Relaxed crystal structures

Na2NiFeO4 (P-1), relaxed in r2SCAN:
{"group": "P-1", "cell": {"a": 3.041, "b": 5.082, "c": 5.516, "alpha": 107.19, "beta": 90.56, "gamma": 91.95}, "sites": [["Na", "1a", 0, 0, 0], ["Na", "1e", 0.5, 0.5, 0], ["Ni", "1f", 0.5, 0, 0.5], ["Fe", "1g", 0, 0.5, 0.5], ["O", "2i", 0.0352, 0.7658, 0.2987], ["O", "2i", 0.4975, 0.2547, 0.3034]]}

La2NiFeO6 (R-3), relaxed in r2SCAN:
{"group": "R-3", "cell": {"a": 5.514, "c": 13.237}, "sites": [["La", "6c", 0, 0, 0.2497], ["Ni", "3a", 0, 0, 0], ["Fe", "3b", 0, 0, 0.5], ["O", "18f", 0.0048, 0.5599, 0.2495]]}

Ba2NiFeO6 (R-3m), relaxed in r2SCAN:
{"group": "R-3m", "cell": {"a": 5.637, "c": 27.578}, "sites": [["Ba", "6c", 0, 0, 0.1267], ["Ba", "6c", 0, 0, 0.2888], ["Ni", "3a", 0, 0, 0], ["Ni", "3b", 0, 0, 0.5], ["Fe", "6c", 0, 0, 0.409], ["O", "18h", 0.4788, 0.5212, 0.1233], ["O", "18h", 0.4925, 0.5075, 0.2914]]}

Ba2NiFeO6 (R-3m), relaxed in PBE+U:
{"group": "R-3m", "cell": {"a": 5.705, "c": 28.151}, "sites": [["Ba", "6c", 0, 0, 0.1254], ["Ba", "6c", 0, 0, 0.2901], ["Ni", "3a", 0, 0, 0], ["Ni", "3b", 0, 0, 0.5], ["Fe", "6c", 0, 0, 0.4098], ["O", "18h", 0.4792, 0.5208, 0.1234], ["O", "18h", 0.4921, 0.5079, 0.2906]]}

NiFeO3 (R3), relaxed in r2SCAN:
{"group": "R3", "cell": {"a": 4.942, "c": 13.433}, "sites": [["Fe", "3a", 0, 0, 0.147], ["Fe", "3a", 0, 0, 0.866], ["Ni", "3a", 0, 0, 0.3521], ["Ni", "3a", 0, 0, 0.6625], ["O", "9b", 0.3034, 1.007, 0.263], ["O", "9b", 0.6976, 0.0199, 0.7592]]}

Ra2NiFeO6 (R-3m), relaxed in r2SCAN:
{"group": "R-3m", "cell": {"a": 5.76, "c": 27.846}, "sites": [["Ra", "6c", 0, 0, 0.127], ["Ra", "6c", 0, 0, 0.2883], ["Ni", "3a", 0, 0, 0], ["Ni", "3b", 0, 0, 0.5], ["Fe", "6c", 0, 0, 0.4091], ["O", "18h", 0.475, 0.525, 0.1232], ["O", "18h", 0.4906, 0.5094, 0.2911]]}
